Relaxed point defects in Ag2ZnSnS4 (I-4)

Each is one defect in a periodic cell, named by the atoms that it adds and removes. Nearby atoms may have rearranged, and its site needn't be the most stable one. Unless it was free, the lattice is the bulk crystal's, which may come from another functional.

Zn in place of one Ag atom (Ag11S24Sn6Zn7, charge +1), relaxed in r2SCAN:
48
Lattice="2.9091 -8.7273 -5.4308 2.9091 8.7273 -5.4308 8.7273 -2.9091 5.4308" pbc="T T T"
Ag 5.811 -2.893 -8.152
Sn 8.709 -0.059 -8.137
S 4.391 -4.503 -6.76
S 4.419 1.323 -6.753
S 7.225 -1.326 -6.72
Zn 5.791 -5.834 -5.473
Ag 8.695 -2.958 -5.388
Ag 2.915 -2.897 -5.425
Zn 5.81 0.003 -5.412
Zn 11.637 -0.015 -5.423
Ag 2.923 2.906 -5.421
Zn 5.811 5.84 -5.393
S 4.425 -7.365 -4.203
S 13.042 -4.281 -4.206
S 7.064 -4.443 -4.099
S 4.493 -1.416 -4.103
S 10.321 -1.43 -4.133
S 7.123 1.437 -4.12
S 4.507 4.399 -4.105
Ag 2.92 -5.823 -2.749
Ag 8.721 -5.824 -2.722
Sn 5.794 -2.913 -2.718
Sn 11.659 -2.86 -2.726
Ag 2.891 -0.023 -2.674
Ag 8.705 -0.006 -2.72
Sn 5.822 2.91 -2.712
Sn 11.587 2.918 -2.737
Ag 8.738 5.814 -2.683
S 10.188 -4.22 -1.376
S 7.299 -7.453 -1.35
S 4.272 -4.191 -1.331
S 7.295 -1.618 -1.328
S 4.334 1.598 -1.314
S 10.152 1.59 -1.324
S 7.309 4.207 -1.293
S 10.264 -10.108 -1.244
S 1.366 -1.525 -1.237
Zn 8.736 -2.935 -0.055
Ag 5.804 -5.813 -0.031
Ag 5.852 0.022 0.004
Zn 8.761 2.906 -0.013
S 10.022 -7.276 1.314
S 7.405 -4.324 1.285
S 4.243 -1.482 1.323
S 10.053 -1.527 1.288
S 7.468 1.482 1.342
Sn 8.788 -0.027 2.686
Zn 8.728 -2.907 5.421

Zn in place of one Sn atom (Ag12S24Sn5Zn7, charge -2), relaxed in r2SCAN:
48
Lattice="2.9091 -8.7273 -5.4308 2.9091 8.7273 -5.4308 8.7273 -2.9091 5.4308" pbc="T T T"
Ag 5.902 -2.984 -8.191
Sn 8.732 -0.029 -8.148
Ag 5.818 2.911 -8.098
S 4.393 -4.529 -6.73
S 7.236 -1.304 -6.747
S 4.387 1.284 -6.726
Zn 5.876 -5.895 -5.482
Ag 8.769 -2.971 -5.503
Ag 2.914 -2.904 -5.428
Zn 11.629 -0.014 -5.444
Zn 5.896 0.053 -5.366
Ag 8.668 2.864 -5.353
Ag 2.968 2.957 -5.361
Zn 5.744 5.773 -5.37
Ag 2.915 8.701 -5.415
S 4.512 -7.248 -4.091
S 7.102 -4.383 -4.127
S 12.949 -4.433 -4.095
S 4.517 -1.424 -4.126
S 10.332 -1.432 -4.11
S 7.069 1.467 -4.06
S 4.577 4.344 -4.075
Ag 8.729 -5.819 -2.756
Ag 8.673 0.046 -2.783
Sn 5.807 -2.908 -2.72
Sn 11.664 -2.91 -2.731
Zn 5.823 2.913 -2.729
Sn 11.621 2.903 -2.709
Ag 2.966 0.063 -2.643
Ag 8.658 5.756 -2.647
S 1.499 -1.605 -1.355
S 4.376 1.68 -1.379
S 7.257 4.147 -1.368
S 10.155 -10.039 -1.336
S 7.308 -7.422 -1.331
S 4.335 -4.189 -1.298
S 10.148 -4.202 -1.338
S 7.291 -1.6 -1.319
S 10.152 1.596 -1.317
Ag 5.757 0.079 -0.058
Zn 8.676 2.966 -0.076
Zn 8.714 -2.9 -0.015
S 10.026 -7.31 1.316
S 7.428 -4.34 1.304
S 4.222 -1.482 1.301
S 10.033 -1.489 1.304
S 7.443 1.468 1.298
Sn 8.744 0.005 2.704

Zn in place of one Sn atom (Ag12S24Sn5Zn7, charge -1, atomic moments summing to 0.8 μB), relaxed in r2SCAN:
48
Lattice="2.9091 -8.7273 -5.4308 2.9091 8.7273 -5.4308 8.7273 -2.9091 5.4308" pbc="T T T"
Ag 5.895 -2.984 -8.207
Sn 8.722 -0.012 -8.142
Ag 5.815 2.905 -8.105
S 7.238 -1.312 -6.75
S 4.4 -4.524 -6.74
S 4.391 1.29 -6.712
Zn 5.872 -5.885 -5.478
Ag 8.774 -2.969 -5.498
Ag 2.925 -2.905 -5.426
Zn 5.89 0.038 -5.361
Zn 11.63 -0.014 -5.44
Ag 8.676 2.863 -5.368
Ag 2.939 2.963 -5.376
Zn 5.752 5.764 -5.376
Ag 2.909 8.707 -5.422
S 4.511 -7.243 -4.1
S 7.115 -4.382 -4.13
S 12.951 -4.422 -4.094
S 4.513 -1.418 -4.104
S 10.331 -1.432 -4.103
S 7.08 1.473 -4.062
S 4.569 4.325 -4.082
Ag 8.726 -5.824 -2.751
Ag 8.667 0.047 -2.789
Sn 5.811 -2.917 -2.72
Sn 11.661 -2.91 -2.715
Zn 5.833 2.909 -2.72
Sn 11.635 2.9 -2.717
Ag 8.655 5.774 -2.664
Ag 2.947 0.076 -2.633
S 4.387 1.667 -1.367
S 7.263 4.163 -1.379
S 10.152 -10.037 -1.341
S 7.307 -7.419 -1.324
S 4.342 -4.204 -1.294
S 10.149 -4.212 -1.33
S 1.501 -1.606 -1.345
S 7.301 -1.592 -1.321
S 10.147 1.596 -1.324
Ag 5.751 0.043 -0.059
Zn 8.686 2.972 -0.072
Zn 8.724 -2.908 -0.01
S 10.033 -7.311 1.313
S 7.417 -4.336 1.316
S 4.214 -1.483 1.301
S 10.038 -1.489 1.314
S 7.431 1.472 1.28
Sn 8.736 0.015 2.705

Sn in place of one S atom (Ag12S23Sn7Zn6, charge -2), loosely relaxed in r2SCAN:
48
Lattice="2.9091 -8.7273 -5.4308 2.9091 8.7273 -5.4308 8.7273 -2.9091 5.4308" pbc="T T T"
Ag 5.44 -2.87 -8.075
S 7.173 -1.369 -6.941
S 4.237 1.344 -6.93
S 4.259 -4.541 -6.632
S 7.168 3.714 -5.991
Zn 5.675 0.008 -5.722
Ag 8.475 -2.861 -5.372
Ag 2.989 2.92 -5.379
Zn 5.799 -5.77 -5.324
Ag 2.862 -2.812 -5.311
Zn 5.811 5.456 -5.231
Sn 7.286 1.54 -4.519
S 10.251 -1.4 -4.259
S 4.518 -1.298 -4.266
S 12.894 -4.32 -4.221
S 4.485 -7.252 -4.056
S 6.93 -4.267 -4.03
S 4.279 4.459 -3.845
Sn 5.832 -8.843 -2.827
Ag 8.636 -5.626 -2.832
Sn 11.51 -2.886 -2.849
Ag 8.929 0.243 -2.812
Ag 3 -0.015 -2.714
Sn 5.747 2.869 -2.659
Ag 8.642 5.74 -2.671
Ag 2.971 -5.705 -2.602
Sn 5.463 -2.85 -2.442
S 7.55 -7.621 -1.598
S 7.463 -1.43 -1.513
S 10.112 -4.185 -1.357
S 10.236 -10.151 -1.336
S 1.715 -1.774 -1.278
S 4.248 1.617 -1.174
S 10.242 1.716 -1.234
S 7.169 4.3 -1.203
Ag 6.655 -5.942 -0.055
Zn 8.771 -2.7 -0.123
Ag 0.202 -0.115 -0.064
Ag 5.904 -0.043 -0.102
Zn 8.649 2.965 -0.052
Zn 8.818 -8.832 -0.037
S 4.241 -1.586 1.2
S 10.048 -7.343 1.332
S 7.42 1.508 1.321
S 7.61 -4.18 1.38
S 10.094 -1.456 1.356
Sn 8.823 -5.785 2.745
Sn 8.72 0.003 2.702

Sn in place of one S atom (Ag12S23Sn7Zn6, charge -1, atomic moments summing to 0.6 μB), relaxed in r2SCAN:
48
Lattice="2.9091 -8.7273 -5.4308 2.9091 8.7273 -5.4308 8.7273 -2.9091 5.4308" pbc="T T T"
Ag 5.465 -2.882 -8.083
S 7.235 -1.408 -6.937
S 4.261 1.331 -6.883
S 4.258 -4.515 -6.61
S 7.05 3.638 -5.998
Zn 5.688 -0.13 -5.807
Ag 2.931 2.951 -5.405
Zn 5.808 -5.744 -5.327
Ag 8.533 -2.872 -5.321
Ag 2.916 -2.722 -5.305
Zn 5.782 5.472 -5.222
Sn 7.308 1.551 -4.521
S 12.908 -4.311 -4.203
S 10.303 -1.396 -4.234
S 4.582 -1.24 -4.186
S 4.497 -7.251 -4.076
S 6.96 -4.268 -4.017
S 4.266 4.429 -3.855
Sn 5.845 -8.832 -2.85
Ag 8.656 -5.664 -2.829
Sn 11.526 -2.905 -2.809
Ag 2.925 -5.753 -2.686
Ag 2.979 0.017 -2.679
Ag 8.908 0.102 -2.726
Ag 8.651 5.764 -2.672
Sn 5.749 2.891 -2.628
Sn 5.481 -2.883 -2.436
S 7.519 -7.621 -1.556
S 7.431 -1.471 -1.452
S 10.238 -10.143 -1.342
S 10.1 -4.181 -1.336
S 1.697 -1.78 -1.288
S 10.179 1.714 -1.305
S 4.259 1.631 -1.162
S 7.192 4.308 -1.209
Ag 6.59 -5.733 -0.335
Zn 8.767 -2.715 -0.061
Ag 0.205 -0.105 -0.086
Ag 5.882 -0.039 -0.088
Zn 8.853 -8.818 -0.038
Zn 8.65 2.976 -0.022
S 4.235 -1.598 1.192
S 10.071 -7.303 1.297
S 7.418 1.507 1.323
S 7.559 -4.215 1.361
S 10.094 -1.443 1.373
Sn 8.817 -5.787 2.72
Sn 8.726 0.023 2.719

Sn in place of one Ag atom (Ag11S24Sn7Zn6, charge +3), loosely relaxed in r2SCAN:
48
Lattice="2.9091 -8.7273 -5.4308 2.9091 8.7273 -5.4308 8.7273 -2.9091 5.4308" pbc="T T T"
Ag 5.79 -2.95 -8.148
Sn 8.772 -0.074 -8.045
S 4.453 1.387 -6.806
S 4.347 -4.502 -6.747
S 7.203 -1.335 -6.745
Zn 5.858 -5.725 -5.535
Zn 11.63 -0.119 -5.523
Ag 8.732 -2.927 -5.428
Zn 5.906 -0.003 -5.373
Ag 8.738 2.895 -5.391
Zn 5.711 5.829 -5.326
S 4.465 -7.186 -4.061
S 7.158 -4.444 -4.105
S 12.978 -4.396 -4.144
S 4.495 -1.402 -4.147
S 10.296 -1.38 -4.107
S 7.134 1.45 -4.091
S 4.477 4.346 -4.099
Sn 5.874 -2.878 -2.833
Sn 11.593 -2.945 -2.837
Sn 2.922 -5.822 -2.722
Ag 8.798 -5.836 -2.684
Ag 2.916 0.031 -2.714
Ag 8.65 -0.022 -2.655
Sn 5.809 2.909 -2.676
Sn 11.597 2.954 -2.623
S 10.179 -10.075 -1.372
S 4.265 -4.271 -1.369
S 7.33 -7.408 -1.299
S 10.19 -4.173 -1.315
S 1.528 -1.59 -1.318
S 7.226 -1.645 -1.283
S 4.314 1.589 -1.299
S 10.137 1.577 -1.319
S 7.312 4.24 -1.334
Ag 11.633 -5.787 -0.018
Zn 8.731 -2.898 -0.015
Ag 0.017 -0.004 -0.021
Ag 5.834 0.032 0.029
Ag 11.593 -0.005 0.025
Zn 8.711 2.919 -0.023
S 7.46 -4.382 1.282
S 4.195 -1.459 1.293
S 10.046 -1.506 1.295
S 7.433 1.495 1.298
S 10.111 -7.375 1.356
Ag 5.821 -2.93 2.679
Sn 8.737 -0.002 2.665

Sn in place of one Ag atom (Ag11S24Sn7Zn6, charge +1), relaxed in r2SCAN:
48
Lattice="2.9091 -8.7273 -5.4308 2.9091 8.7273 -5.4308 8.7273 -2.9091 5.4308" pbc="T T T"
Ag 5.8 -2.948 -8.153
Sn 5.806 2.887 -8.161
Sn 8.786 -0.084 -8.134
S 7.221 -1.327 -6.777
S 4.389 -4.525 -6.727
S 4.255 1.168 -6.65
Zn 5.888 -5.795 -5.493
Ag 2.955 -2.881 -5.424
Ag 8.729 -2.911 -5.444
Ag 14.511 -2.933 -5.403
Zn 5.833 -0.06 -5.405
Zn 11.6 -0.032 -5.448
Zn 5.782 5.86 -5.408
S 4.647 -7.36 -4.218
S 7.121 1.427 -4.165
S 7.142 -4.4 -4.114
S 12.925 -4.424 -4.112
S 4.523 -1.437 -4.082
S 10.322 -1.441 -4.108
S 4.523 4.387 -4.135
Ag 8.747 0.048 -2.755
Ag 8.702 -5.866 -2.728
Sn 11.551 -3.001 -2.735
Sn 5.914 -2.854 -2.725
Ag 2.911 0.012 -2.709
Sn 5.841 2.907 -2.741
Ag 8.729 5.827 -2.666
S 10.164 -10.02 -1.286
S 7.284 -7.443 -1.315
S 10.09 -4.271 -1.307
S 4.43 -4.103 -1.252
S 1.48 -1.585 -1.33
S 7.368 -1.546 -1.325
S 4.366 1.601 -1.348
S 10.145 1.62 -1.325
S 7.303 4.206 -1.321
Ag 5.842 -5.834 0.002
Zn 8.738 -2.887 0
Ag 5.83 0.001 -0.004
Ag 11.619 0.043 0.005
Zn 8.702 2.889 -0.004
S 9.918 -7.174 1.235
S 7.379 -4.276 1.304
S 4.264 -1.518 1.306
S 10.046 -1.48 1.323
S 7.42 1.468 1.325
Sn 8.653 -5.729 2.731
Sn 8.732 -0.007 2.714

Sn in place of one Ag atom (Ag11S24Sn7Zn6, charge +2, atomic moments summing to 0.7 μB), relaxed in r2SCAN:
48
Lattice="2.9091 -8.7273 -5.4308 2.9091 8.7273 -5.4308 8.7273 -2.9091 5.4308" pbc="T T T"
Ag 5.794 -2.955 -8.149
Sn 8.781 -0.084 -8.091
S 7.219 -1.34 -6.766
S 4.368 -4.518 -6.726
S 4.363 1.274 -6.727
Zn 5.885 -5.758 -5.507
Zn 11.611 -0.068 -5.482
Ag 2.927 -2.877 -5.433
Ag 8.733 -2.917 -5.426
Zn 5.884 -0.035 -5.394
Ag 8.742 2.897 -5.418
Zn 5.754 5.843 -5.38
Ag 2.906 8.713 -5.423
S 4.58 -7.288 -4.147
S 7.152 -4.418 -4.101
S 12.951 -4.41 -4.125
S 4.51 -1.415 -4.12
S 10.311 -1.411 -4.103
S 7.13 1.44 -4.127
S 4.501 4.369 -4.127
Sn 11.578 -2.969 -2.781
Sn 5.885 -2.866 -2.779
Sn 2.91 -5.833 -2.747
Ag 8.753 -5.85 -2.702
Ag 2.914 0.021 -2.711
Ag 8.696 0.009 -2.7
Sn 5.824 2.912 -2.711
Sn 11.571 2.975 -2.662
Ag 8.733 5.811 -2.709
S 10.169 -10.047 -1.321
S 7.305 -7.427 -1.309
S 4.349 -4.188 -1.317
S 10.141 -4.216 -1.308
S 1.499 -1.589 -1.328
S 7.291 -1.595 -1.306
S 4.342 1.595 -1.324
S 10.136 1.599 -1.318
S 7.304 4.226 -1.326
Zn 8.729 -2.889 -0.007
Ag 5.828 0.02 0.019
Ag 11.599 0.011 0.01
Zn 8.705 2.909 -0.013
S 9.993 -7.26 1.292
S 7.413 -4.327 1.291
S 4.232 -1.497 1.298
S 10.041 -1.494 1.313
S 7.427 1.483 1.314
Sn 8.732 -0.003 2.696

Sn in place of one Zn atom (Ag12S24Sn7Zn5, charge +2), loosely relaxed in r2SCAN:
48
Lattice="2.9091 -8.7273 -5.4308 2.9091 8.7273 -5.4308 8.7273 -2.9091 5.4308" pbc="T T T"
Ag 5.777 -2.964 -8.192
S 7.284 -1.362 -6.807
S 4.338 1.345 -6.799
S 4.391 -4.513 -6.75
Zn 5.788 -5.827 -5.447
Ag 8.771 -2.972 -5.365
Sn 5.81 -0.012 -5.431
S 4.494 -7.256 -4.125
S 7.121 -4.418 -4.127
S 12.959 -4.4 -4.141
S 4.448 -1.467 -4.051
S 10.335 -1.421 -4.134
S 7.177 1.456 -4.062
S 4.524 4.392 -4.133
Sn 5.904 -8.667 -2.789
Ag 2.939 -5.788 -2.757
Sn 11.564 -2.993 -2.791
Ag 8.733 -5.835 -2.708
Sn 5.879 -2.988 -2.655
Ag 8.792 -0.053 -2.658
Ag 2.819 0.048 -2.65
Sn 5.759 2.97 -2.644
S 10.165 -10.03 -1.324
S 7.306 -7.422 -1.29
S 4.315 -4.223 -1.308
S 10.134 -4.216 -1.305
S 1.482 -1.616 -1.321
S 7.293 -1.585 -1.314
S 4.327 1.586 -1.303
S 10.142 1.614 -1.339
S 7.328 4.225 -1.331
Zn 8.765 -8.736 -0.017
Ag 11.587 -5.865 -0.038
Ag 5.871 -5.771 -0.024
Zn 2.907 -2.888 -0.011
Zn 8.724 -2.885 0.002
Ag 5.821 -0.001 0.039
Zn 8.725 2.891 -0.005
Ag 11.586 0.07 0.055
S 10.03 -7.315 1.325
S 7.434 -4.318 1.312
S 4.23 -1.51 1.32
S 10.036 -1.471 1.302
S 7.418 1.491 1.311
Sn 8.726 -5.814 2.7
Ag 5.852 -2.9 2.726
Sn 8.721 0.007 2.702
Ag 8.73 -2.914 5.4
